Relaxed surfaces of N5Sc8 (R-3m)

Miller indices refer to the conventional cell with roughly a = 6.4 Å, c = 15.7 Å. A slab's termination, or an adsorbate's site, needn't be the most stable one. Unless it was free, the lattice is the bulk crystal's, which may come from another functional.

A (01-12) slab (15 N and 24 Sc atoms), relaxed in r2SCAN with the first 13 atoms held:
39
Lattice="6.4017 0 0 0 6.4397 0 0 0 26.3703" pbc="T T F"
Sc 3.201 6.403 11.99
Sc 0 3.371 12.122
Sc 3.201 3.354 12.058
N 1.6 4.887 12.056
N 4.801 4.887 12.056
Sc 0 6.419 12.053
N 0 0.076 14.326
N 0 3.296 14.326
N 3.201 3.296 14.326
Sc 1.564 4.865 14.271
Sc 4.838 4.865 14.271
Sc 1.564 1.726 14.38
Sc 4.838 1.726 14.38
Sc 0 3.072 7.39
N 1.586 1.654 7.55
N 4.816 1.654 7.55
Sc 3.201 0.176 7.564
Sc 0 0.105 7.662
Sc 3.201 3.163 7.655
N 0 0.042 9.765
N 3.201 0.045 9.772
Sc 1.645 1.61 9.769
Sc 4.757 1.61 9.769
N 3.201 3.259 9.771
Sc 1.642 4.916 9.821
Sc 4.759 4.916 9.821
Sc 0 3.213 16.548
Sc 0 0.157 16.583
Sc 3.201 0.191 16.626
N 1.602 1.699 16.611
N 4.8 1.699 16.611
Sc 3.201 3.244 16.588
N 0 0.05 18.827
N 3.201 0.093 18.814
Sc 1.651 1.664 18.779
Sc 4.75 1.664 18.779
N 3.201 3.366 18.815
Sc 1.656 5 18.899
Sc 4.746 5 18.899

A (0001) slab (20 N and 32 Sc atoms), relaxed in r2SCAN:
52
Lattice="6.4017 0 0 0 11.0881 0 0 0 25.4469" pbc="T T F"
N 0 0.018 7.818
Sc 0 9.333 8.733
Sc 1.521 0.892 8.763
Sc 4.88 0.892 8.763
Sc 0 3.715 8.816
Sc 3.201 9.215 8.797
Sc 3.201 3.644 8.909
Sc 1.559 6.462 8.852
Sc 4.843 6.462 8.852
N 0 1.863 10.113
N 3.201 1.894 10.149
N 1.602 4.618 10.124
N 4.8 4.618 10.124
N 0 7.354 10.114
N 3.201 7.395 10.093
N 1.619 10.15 10.088
N 4.783 10.15 10.088
Sc 1.545 2.789 11.349
Sc 4.857 2.789 11.349
Sc 3.201 5.553 11.274
Sc 1.638 8.345 11.309
Sc 4.764 8.345 11.309
Sc 3.201 11.048 11.294
Sc 0 11.077 11.258
Sc 0 5.482 11.355
N 0 3.681 12.748
N 3.201 9.255 12.699
Sc 1.563 4.591 14.138
Sc 4.839 4.591 14.138
Sc 3.201 7.454 14.092
Sc 1.656 10.147 14.098
Sc 4.746 10.147 14.098
Sc 0 1.889 14.153
Sc 3.201 1.859 14.189
Sc 0 7.383 14.173
N 3.201 5.582 15.333
N 1.599 8.318 15.323
N 4.803 8.318 15.323
N 0 11.042 15.297
N 3.201 11.074 15.334
N 1.582 2.786 15.359
N 4.82 2.786 15.359
N 0 5.541 15.354
Sc 0 9.292 16.538
Sc 0 3.721 16.65
Sc 1.642 6.474 16.595
Sc 4.76 6.474 16.595
Sc 3.201 9.222 16.631
Sc 1.679 0.956 16.684
Sc 4.722 0.956 16.684
Sc 3.201 3.603 16.714
N 3.201 1.83 17.629

A (01-15) slab (20 N and 32 Sc atoms), relaxed in r2SCAN with the first 20 atoms held:
52
Lattice="6.4017 0 0 3.2009 10.639 0 0 0 25.7902" pbc="T T F"
N 1.6 1.513 10.85
N 4.801 1.513 10.85
N 3.201 6.833 10.85
Sc 3.201 2.912 11.437
Sc 6.402 2.9 11.502
Sc 4.765 8.302 11.604
Sc 8.039 8.302 11.604
N 3.201 9.745 12.224
N 6.402 9.745 12.224
Sc 1.564 0.548 12.844
Sc 4.838 0.548 12.844
Sc 3.201 5.95 12.946
Sc 6.402 5.938 13.011
N 6.402 2.018 13.598
N 4.801 7.337 13.598
N 8.002 7.337 13.598
Sc 3.201 8.736 14.185
Sc 6.402 8.724 14.25
Sc 1.564 3.487 14.352
Sc 4.838 3.487 14.352
Sc 3.201 5.015 7.547
Sc 6.402 4.929 7.636
N 4.814 6.38 8.182
N 7.99 6.38 8.182
N 3.201 1.201 8.393
Sc 6.402 7.74 8.618
Sc 1.695 2.456 8.78
Sc 4.707 2.456 8.78
Sc 3.201 7.675 8.904
N 3.201 3.962 9.485
N 6.402 3.993 9.504
Sc 3.201 0.13 10.096
Sc 1.645 5.352 10.142
Sc 4.757 5.352 10.142
Sc 6.402 0.098 10.247
N 3.201 4.92 14.991
N 6.402 4.938 14.993
Sc 6.402 1.108 15.633
Sc 4.853 6.391 15.603
Sc 7.95 6.391 15.603
Sc 3.201 1.122 15.732
N 1.604 2.478 16.342
N 4.798 2.478 16.342
N 6.402 7.905 16.279
Sc 3.201 3.939 16.929
Sc 6.402 3.869 17.025
Sc 4.865 9.26 17.053
Sc 7.939 9.26 17.053
N 3.201 0.049 17.64
N 6.402 0.02 17.627
Sc 1.561 1.398 18.233
Sc 4.841 1.398 18.233
